Relaxed structures from a DFT study of a free-standing (111) film of 5 cation layers cut from polar orthorhombic (Pca21) Hf0.5Zr0.5O2; polar axis c, Hf and Zr in alternate planes, with 1 × (O replaced by 2 F) on each face per 45 Å² cell

They can include metastable forms, forms that only their symmetry keeps from distorting, and reference structures, such as a clean host or a free molecule. Many lattices were held, and may come from another functional. Learned potentials proposed many of the starting structures, and made any amorphous part.

A film (4 F, 10 Hf, 38 O and 10 Zr atoms), relaxed in r2SCAN+rVV10:
62
Lattice="7.1419 0 0 3.5415 6.3552 0 0 0 29.8" pbc="T T F"
F 6.47 4.74 6.987
F 0.961 0.017 7.862
O 8.845 5.796 8.018
O 3.538 2.501 8.14
O 6.925 2.441 8.489
Hf 5.182 1.357 8.824
Zr 1.8 1.663 8.83
Hf 7.137 4.606 8.777
Zr 3.337 4.843 9.035
O 3.342 0.245 9.469
O 8.885 3.669 9.553
O 5.228 4.421 9.574
O 6.554 0.226 10.027
O 4.705 2.016 10.723
O 1.61 1.485 10.846
O 7.216 4.599 11.144
O 3.368 4.496 11.45
Zr 3.495 0.444 11.639
Zr 5.393 3.708 11.697
Hf 8.805 3.377 11.826
Hf 7.176 0.298 11.967
O 6.968 2.303 12.446
O 5.386 5.782 12.483
O 5.218 0.08 12.597
O 2.956 2.099 12.882
O 8.311 4.046 13.698
O 5.123 3.534 13.762
O 7.219 0.228 14.114
Zr 7.041 2.492 14.636
O 3.381 0.145 14.669
Zr 8.902 5.727 14.727
Hf 5.227 5.397 14.807
Hf 3.565 2.279 14.867
O 5.409 1.469 15.425
O 3.365 4.295 15.427
O 1.608 2.086 15.544
O 6.522 4.099 15.855
O 4.708 6.04 16.683
O 8.701 5.567 16.775
O 3.629 2.219 17.052
Zr 3.45 4.477 17.574
O 6.918 2.143 17.658
Hf 5.211 1.069 17.786
Zr 1.77 1.377 17.757
Hf 7.149 4.285 17.831
O 8.957 3.479 18.284
O 6.883 6.269 18.399
O 5.18 4.031 18.531
O 10.132 6.112 18.827
O 4.618 1.67 19.63
O 1.613 1.286 19.809
O 7.216 4.241 20.036
Zr 3.447 0.064 20.576
Zr 5.31 3.397 20.552
O 3.312 4.027 20.636
Hf 10.57 6.323 20.772
Hf 8.684 3.07 20.986
O 6.751 1.992 21.262
O 5.265 5.46 21.303
O 8.718 5.989 21.409
F 2.99 1.65 21.883
F 8.414 3.508 22.813

A film (4 F, 10 Hf, 38 O and 10 Zr atoms), relaxed in r2SCAN+rVV10:
62
Lattice="7.1419 0 0 3.5415 6.3552 0 0 0 30.2" pbc="T T F"
F 3.538 4.536 6.985
F 1.231 0.11 8.09
O 8.584 5.786 8.387
O 3.534 2.412 8.577
O 6.919 2.542 8.852
Zr 3.397 4.734 8.879
Hf 5.183 1.319 9.256
Zr 1.768 1.67 9.283
Hf 7.178 4.607 9.433
O 5.156 4.412 9.866
O 3.32 0.254 10.006
O 8.994 3.732 9.954
O 6.707 0.153 10.221
O 4.783 1.987 11.137
O 1.588 1.551 11.288
O 7.175 4.527 11.5
Zr 3.467 0.488 12.124
Zr 5.312 3.694 12.133
O 3.369 4.5 12.1
Hf 7.155 0.273 12.247
Hf 8.815 3.414 12.26
O 5.384 5.794 12.841
O 5.219 0.027 12.936
O 6.944 2.281 12.866
O 2.986 2.13 13.295
O 8.264 4.049 14.112
O 5.137 3.537 14.185
O 7.219 0.222 14.479
O 3.391 0.142 15.003
Zr 7.037 2.472 15.013
Zr 8.929 5.726 15.109
Hf 5.227 5.41 15.2
Hf 3.572 2.279 15.295
O 5.41 1.453 15.826
O 3.359 4.296 15.82
O 1.614 2.07 15.934
O 6.504 4.095 16.259
O 4.704 6.042 17.075
O 8.698 5.565 17.16
O 3.632 2.217 17.454
Zr 3.447 4.477 17.972
O 6.915 2.136 18.061
Hf 5.212 1.058 18.184
Zr 1.764 1.377 18.156
Hf 7.141 4.281 18.215
O 8.953 3.477 18.669
O 6.881 6.265 18.794
O 5.175 4.032 18.93
O 10.13 6.106 19.224
O 4.62 1.663 20.028
O 1.611 1.283 20.206
O 7.214 4.234 20.434
Zr 5.309 3.392 20.948
Zr 3.445 0.057 20.97
O 3.309 4.021 21.03
Hf 10.568 6.319 21.173
Hf 8.681 3.067 21.387
O 6.75 1.986 21.664
O 5.262 5.456 21.703
O 8.716 5.981 21.806
F 2.991 1.644 22.278
F 8.417 3.502 23.215

A film (4 F, 10 Hf, 38 O and 10 Zr atoms), relaxed in r2SCAN+rVV10:
62
Lattice="7.1419 0 0 3.5415 6.3552 0 0 0 29.8" pbc="T T F"
F 6.478 4.751 7.025
F 0.963 0.022 7.918
O 8.851 5.802 8.064
O 3.541 2.505 8.181
O 6.928 2.448 8.528
Hf 7.142 4.612 8.815
Hf 5.185 1.365 8.864
Zr 1.805 1.671 8.877
Zr 3.338 4.854 9.088
O 3.346 0.251 9.511
O 8.887 3.675 9.597
O 5.233 4.425 9.614
O 6.551 0.237 10.077
O 4.705 2.024 10.763
O 1.612 1.491 10.893
O 7.219 4.607 11.183
O 3.372 4.504 11.49
Zr 3.499 0.45 11.681
Zr 5.398 3.714 11.727
Hf 8.807 3.386 11.875
Hf 7.173 0.305 12.019
O 6.97 2.312 12.488
O 5.389 5.785 12.533
O 5.216 0.091 12.645
O 2.961 2.108 12.925
O 8.31 4.06 13.741
O 5.129 3.533 13.797
O 7.221 0.236 14.165
O 3.372 0.157 14.732
Zr 7.034 2.504 14.68
Hf 5.227 5.387 14.825
Zr 8.899 5.733 14.804
Hf 3.581 2.294 14.902
O 5.407 1.481 15.462
O 3.375 4.297 15.473
O 1.616 2.108 15.575
O 6.53 4.113 15.896
O 4.706 6.026 16.709
O 8.719 5.569 16.835
O 3.623 2.238 17.105
Zr 1.788 1.346 17.676
O 6.941 2.143 17.672
Zr 3.455 4.489 17.65
Hf 5.216 1.098 17.903
Hf 7.089 4.292 17.902
O 6.945 6.286 18.444
O 8.935 3.475 18.469
O 5.163 4.06 18.544
O 10.094 6.119 18.898
O 1.646 1.197 19.684
O 4.669 1.706 19.766
O 7.169 4.276 20.133
Zr 3.457 0.08 20.64
Hf 8.722 2.983 20.6
O 3.271 4.084 20.714
Zr 5.298 3.409 20.919
Hf 10.555 6.324 20.854
O 7.01 1.996 21.326
O 5.257 5.545 21.352
O 8.698 6.049 21.552
F 2.758 1.716 21.852
F 5.003 3.134 22.775
